Relaxed structures from a DFT study of the etch step HBr(g) → Br (on 1 Co and 1 Si) + H (on 1 Co and 1 Si) (HBr breaking its H-Br bond) on bare CoSi2(111), ending in a Si-Co-Si trilayer

They can include metastable forms and reference structures, such as a clean host or a free molecule. Learned potentials proposed many of the starting structures, and made any amorphous part.

A slab (27 Co and 54 Si atoms), relaxed in r2SCAN+rVV10 with the first 27 atoms held:
81
Lattice="11.2586 0 0 -5.6293 9.7502 0 0 0 22.5" pbc="T T F"
Si 0 0 6
Si 3.753 0 6
Si 7.506 0 6
Si -1.876 3.25 6
Si 1.876 3.25 6
Si 5.629 3.25 6
Si -3.753 6.5 6
Si 0 6.5 6
Si 3.753 6.5 6
Co 0 2.167 6.766
Co 3.753 2.167 6.766
Co 7.506 2.167 6.766
Co -1.876 5.417 6.766
Co 1.876 5.417 6.766
Co 5.629 5.417 6.766
Co -3.753 8.667 6.766
Co 0 8.667 6.766
Co 3.753 8.667 6.766
Si 1.876 1.083 7.532
Si 5.629 1.083 7.532
Si 9.382 1.083 7.532
Si 0 4.333 7.532
Si 3.753 4.333 7.532
Si 7.506 4.333 7.532
Si -1.876 7.583 7.532
Si 1.876 7.583 7.532
Si 5.629 7.583 7.532
Si 0.005 2.163 9.042
Si 3.759 2.163 9.042
Si 7.511 2.163 9.041
Si -1.872 5.414 9.042
Si 1.882 5.413 9.043
Si 5.635 5.413 9.041
Si -3.748 8.663 9.041
Si 0.005 8.664 9.042
Si 3.759 8.664 9.042
Co 1.882 1.08 9.844
Co 5.634 1.08 9.845
Co 9.387 1.08 9.844
Co 0.005 4.33 9.844
Co 3.759 4.33 9.844
Co 7.51 4.33 9.844
Co -1.872 7.581 9.844
Co 1.882 7.581 9.844
Co 5.635 7.58 9.844
Si -1.872 3.247 10.635
Si 1.881 3.247 10.632
Si 5.634 3.247 10.637
Si -3.749 6.497 10.637
Si 0.005 6.498 10.633
Si 3.758 6.497 10.634
Si -5.625 9.747 10.635
Si -1.871 9.747 10.635
Si 1.881 9.747 10.635
Si 1.887 1.077 12.139
Si 5.64 1.077 12.139
Si 9.392 1.077 12.139
Si 0.01 4.327 12.139
Si 3.764 4.327 12.14
Si 7.516 4.327 12.138
Si -1.867 7.576 12.139
Si 1.887 7.577 12.139
Si 5.64 7.576 12.139
Co -1.867 3.245 12.931
Co 1.885 3.244 12.926
Co 5.639 3.245 12.933
Co -3.744 6.493 12.933
Co 0.009 6.494 12.928
Co 3.762 6.494 12.929
Co -5.62 9.745 12.93
Co -1.868 9.744 12.931
Co 1.886 9.744 12.931
Si 0.005 2.162 13.586
Si 3.76 2.163 13.586
Si 7.512 2.162 13.588
Si -1.871 5.413 13.588
Si 1.883 5.414 13.585
Si 5.634 5.414 13.589
Si -3.748 8.661 13.587
Si 0.007 8.663 13.586
Si 3.76 8.663 13.587

A slab (1 Br, 27 Co, 1 H and 54 Si atoms), relaxed in r2SCAN+rVV10 with the first 27 atoms held:
83
Lattice="11.2586 0 0 -5.6293 9.7502 0 0 0 22.5" pbc="T T F"
Si 0 0 6
Si 3.753 0 6
Si 7.506 0 6
Si -1.876 3.25 6
Si 1.876 3.25 6
Si 5.629 3.25 6
Si -3.753 6.5 6
Si 0 6.5 6
Si 3.753 6.5 6
Co 0 2.167 6.766
Co 3.753 2.167 6.766
Co 7.506 2.167 6.766
Co -1.876 5.417 6.766
Co 1.876 5.417 6.766
Co 5.629 5.417 6.766
Co -3.753 8.667 6.766
Co 0 8.667 6.766
Co 3.753 8.667 6.766
Si 1.876 1.083 7.532
Si 5.629 1.083 7.532
Si 9.382 1.083 7.532
Si 0 4.333 7.532
Si 3.753 4.333 7.532
Si 7.506 4.333 7.532
Si -1.876 7.583 7.532
Si 1.876 7.583 7.532
Si 5.629 7.583 7.532
Si 0.004 2.163 9.043
Si 3.758 2.163 9.042
Si 7.511 2.164 9.042
Si -1.873 5.414 9.042
Si 1.881 5.413 9.044
Si 5.635 5.414 9.042
Si -3.749 8.663 9.042
Si 0.003 8.665 9.044
Si 3.759 8.664 9.043
Co 1.881 1.08 9.842
Co 5.634 1.081 9.843
Co 9.387 1.081 9.844
Co 0.004 4.33 9.842
Co 3.759 4.33 9.842
Co 7.51 4.33 9.844
Co -1.873 7.581 9.842
Co 1.881 7.581 9.842
Co 5.635 7.58 9.843
Si -1.873 3.247 10.634
Si 1.881 3.247 10.627
Si 5.635 3.248 10.633
Si -3.748 6.497 10.635
Si 0.004 6.498 10.628
Si 3.758 6.497 10.629
Si -5.625 9.747 10.633
Si -1.872 9.747 10.631
Si 1.881 9.748 10.631
Si 1.885 1.076 12.138
Si 5.639 1.08 12.137
Si 9.392 1.078 12.139
Si 0.008 4.327 12.138
Si 3.765 4.326 12.136
Si 7.515 4.327 12.138
Si -1.869 7.576 12.137
Si 1.887 7.578 12.138
Si 5.64 7.577 12.138
Co -1.869 3.246 12.931
Co 1.884 3.244 12.922
Co 5.638 3.245 12.931
Co -3.745 6.494 12.932
Co 0.008 6.495 12.929
Co 3.761 6.495 12.925
Co -5.622 9.744 12.929
Co -1.87 9.744 12.927
Co 1.885 9.745 12.927
Si 0.005 2.163 13.585
Si 3.758 2.163 13.585
Si 7.511 2.162 13.588
Si -1.872 5.413 13.585
Si 1.885 5.41 13.572
Si 5.633 5.413 13.588
Si -3.748 8.662 13.589
Si 0.005 8.668 13.572
Si 3.757 8.662 13.587
H 0.182 6.601 15.594
Br 0.387 6.741 17.016
